Relaxed structures from a DFT study of these cases:
- tetrakis(dimethylamido)hafnium adsorbed on a full inhibitor layer of bis(dimethylamino)dimethylsilane (bound by SiMe2(NMe2)2 + H* → SiC4H12N* + C2H7N; 2.3 per nm²) on hydroxylated monoclinic ZrO2(-111), with 4.5 bridging OH per nm²
- the reaction O-[C4H12NSi]* + Hf(NMe2)4 → O-Hf(NMe2)3* + [C4H12NSi]NMe2* (Hf(NMe2)4 = tetrakis(dimethylamido)hafnium) at a full inhibitor layer of bis(dimethylamino)dimethylsilane (bound by SiMe2(NMe2)2 + H* → SiC4H12N* + C2H7N; 2.3 per nm²) on hydroxylated monoclinic ZrO2(-111), with 4.5 bridging OH per nm²
- the reaction O-H* + Hf(NMe2)4 → O-Hf(NMe2)3* + HNMe2 (Hf(NMe2)4 = tetrakis(dimethylamido)hafnium) at a full inhibitor layer of bis(dimethylamino)dimethylsilane (bound by SiMe2(NMe2)2 + H* → SiC4H12N* + C2H7N; 2.3 per nm²) on hydroxylated monoclinic ZrO2(-111), with 4.5 bridging OH per nm²
- tetrakis(dimethylamido)hafnium adsorbed on a full inhibitor layer of bis(dimethylamino)dimethylsilane (bound by SiMe2(NMe2)2 + H* → SiC4H12N* + C2H7N; 2.3 per nm²), less one molecule per cell, on hydroxylated monoclinic ZrO2(-111), with 4.5 bridging OH per nm²
- the reaction O-H* + Hf(NMe2)4 → O-Hf(NMe2)3* + HNMe2 (Hf(NMe2)4 = tetrakis(dimethylamido)hafnium) at a full inhibitor layer of bis(dimethylamino)dimethylsilane (bound by SiMe2(NMe2)2 + H* → SiC4H12N* + C2H7N; 2.3 per nm²), less one molecule per cell, on hydroxylated monoclinic ZrO2(-111), with 4.5 bridging OH per nm²
- the reaction O-[C4H12NSi]* + Hf(NMe2)4 → O-Hf(NMe2)3* + [C4H12NSi]NMe2* (Hf(NMe2)4 = tetrakis(dimethylamido)hafnium) at a full inhibitor layer of bis(dimethylamino)dimethylsilane (bound by SiMe2(NMe2)2 + H* → SiC4H12N* + C2H7N; 2.3 per nm²), less one molecule per cell, on hydroxylated monoclinic ZrO2(-111), with 4.5 bridging OH per nm²

They can include metastable forms and reference structures, such as a clean host or a free molecule. Learned potentials proposed many of the starting structures, and made any amorphous part.

A slab (C16H58HfN6O78Si2Zr36), relaxed in r2SCAN+rVV10 with the first 45 atoms held:
197
Lattice="11.9703 0 0 -4.9808 11.1149 0 0 0 30" pbc="T T F"
H 0.136 2.003 6.001
H 6.455 5.707 6.001
H 0.808 9.414 6
H 7.439 2.711 6.131
H 1.79 6.416 6.131
H -3.862 10.115 6.135
O -0.314 2.757 6.399
O 6.005 6.461 6.4
O 0.357 10.167 6.4
O 7.946 3.331 6.665
O 2.297 7.037 6.664
O -3.355 10.739 6.665
O 10.665 0.424 7.316
O 5.014 4.129 7.315
O -0.636 7.834 7.316
O 4.149 0.677 7.63
O 8.146 0.699 7.563
Zr 9.684 2.355 7.648
O -1.501 4.382 7.631
O 2.496 4.404 7.561
Zr 4.033 6.059 7.648
O -3.155 8.109 7.562
O 4.819 8.087 7.63
Zr -1.617 9.764 7.648
Zr 3.741 2.632 8.046
Zr -1.91 6.337 8.046
Zr 4.411 10.042 8.046
Zr 6.226 0.108 8.101
Zr 0.575 3.813 8.1
Zr 6.894 7.518 8.101
O 1.751 2.014 8.175
O 8.07 5.719 8.178
O 2.42 9.424 8.178
Zr 0.501 0.4 8.405
Zr 6.821 4.106 8.405
Zr 1.17 7.811 8.405
O 5.89 2.14 8.743
O 0.24 5.845 8.743
O 6.559 9.55 8.743
O -0.659 2.231 9.026
O 5.661 5.936 9.027
O 0.01 9.641 9.027
O 8.57 3.07 9.241
O 2.919 6.775 9.241
O -2.731 10.48 9.241
O 3.782 2.993 9.99
O -1.857 6.689 9.991
O 4.449 10.41 9.993
O 6.665 0.156 10.296
O 1.026 3.881 10.315
O 7.34 7.58 10.314
O 0.248 0.317 10.534
O 6.563 4.024 10.538
O 0.929 7.727 10.54
Zr 5.561 2.021 10.847
Zr -0.096 5.725 10.852
Zr 6.212 9.448 10.855
O 4.255 0.461 11.115
O -1.39 4.169 11.139
O 4.924 7.88 11.113
Zr 0.409 9.726 11.131
Zr -0.267 2.321 11.151
Zr 6.058 6.019 11.155
Zr 8.603 3.505 11.295
Zr 2.973 7.245 11.273
Zr -2.687 10.94 11.268
O 9.744 1.733 11.378
O 4.081 5.441 11.386
O -1.563 9.141 11.384
Zr 8.414 0.191 11.603
Zr 2.784 3.861 11.583
Zr -2.876 7.573 11.573
O 1.797 1.844 11.91
O 8.145 5.531 11.91
O 2.484 9.278 11.917
O 7.286 1.971 12.01
O 1.652 5.687 12.085
O -4.01 9.397 12.063
O 4.589 2.993 12.44
O -1.041 6.724 12.424
O 5.253 10.449 12.434
O -0.258 2.662 13.197
O 6.09 6.36 13.173
O 0.446 10.095 13.169
O 3.266 7.331 13.509
O -2.393 10.985 13.487
O 8.872 3.515 13.563
O 8.129 0.1 13.734
O 2.443 3.716 13.685
O -3.171 7.454 13.656
Zr 7.813 5.409 14.038
Zr 1.512 1.724 14.058
Zr 2.206 9.163 14.063
Zr 4.572 3.267 14.394
Zr 2.066 5.699 14.358
Zr -1.071 6.998 14.372
O 6.352 8.865 14.415
Zr -3.616 9.39 14.39
Zr 5.247 10.722 14.391
O 5.71 1.439 14.524
O 0.064 5.16 14.512
O 0.958 7.546 14.523
O 0.285 0.143 14.591
Zr -0.589 10.95 14.648
Zr 7.698 1.964 14.725
Zr -1.267 3.565 14.717
O 6.606 3.825 14.664
Zr 5.051 7.279 14.731
O 4.168 5.294 14.791
O -2.341 5.446 15.02
O -1.534 9.026 15.018
O 9.83 1.612 15.091
O 3.295 1.712 15.122
O 4.001 9.191 15.111
O 0.503 2.734 15.71
O 6.844 6.462 15.671
O 1.111 10.064 15.653
H 7.355 7.223 16.043
H 1.038 3.448 16.093
O 2.101 5.314 16.425
O -3.856 8.806 16.374
H 1.291 10.314 16.587
O 7.589 1.636 16.741
H 5.494 4.304 16.724
H 2.246 7.94 16.804
H -3.001 8.743 16.813
H 4.892 1.243 16.899
H -1.415 6.359 16.888
H 4.111 3.179 16.994
H 8.546 5.38 16.966
H -1.017 10.801 16.997
N 4.153 7.052 17.109
H 10.446 1.332 17.204
H 0.117 5.55 17.312
H 3.511 9.07 17.294
C 4.632 4.077 17.357
Si 3.373 5.453 17.422
C 3.121 8.065 17.445
C 4.541 0.454 17.564
N -1.668 4.402 17.59
C -0.927 5.685 17.598
H 8.268 3.802 17.703
H 5.858 8.178 17.708
C 8.865 4.713 17.761
H 6.033 6.432 17.855
H 0.776 2.042 17.99
C 5.333 7.256 17.982
H 9.578 0.094 18.106
H -0.207 9.045 18.138
H 3.784 0.897 18.23
C 10.317 0.907 18.201
N 0.668 10.956 18.248
H 1.253 3.702 18.275
H 5.024 3.796 18.337
H 11.245 0.419 18.522
H 2.798 7.964 18.482
Hf 7.348 1.005 18.611
H -0.986 6.194 18.569
C 0.677 2.873 18.685
H 8.669 5.221 18.715
Si -1.084 3.413 18.936
C 0.233 9.725 18.885
H 5.044 7.325 19.035
N 9.871 1.95 19.156
C 2.771 5.537 19.208
H 4.682 9.531 19.25
H 1.798 6.027 19.302
H 1.075 9.224 19.356
H 1.128 2.604 19.644
H 2.681 4.537 19.634
H -0.538 9.907 19.652
N 6.415 2.369 19.846
H 3.48 6.08 19.84
H 8.066 3.646 20.038
N 3.02 10.622 19.955
H 4.637 1.274 20.126
H 6.508 4.485 20.059
C 4.025 9.602 20.113
H 4.439 3.029 20.25
H 3.571 8.612 20.278
C 7.035 3.566 20.371
H -0.461 5.285 20.402
C 5.119 2.19 20.466
C -1.139 4.435 20.511
C 10.125 1.525 20.561
H 9.722 0.537 20.717
H 11.197 1.511 20.799
H -2.124 4.83 20.764
H 4.663 9.778 20.999
H 6.377 0.2 21.14
H 9.62 2.205 21.245
C 2.26 10.655 21.2
H -0.778 3.861 21.364
H 7.038 3.557 21.473
H 1.891 9.652 21.468
H 5.208 2.136 21.564
H 2.883 10.999 22.043
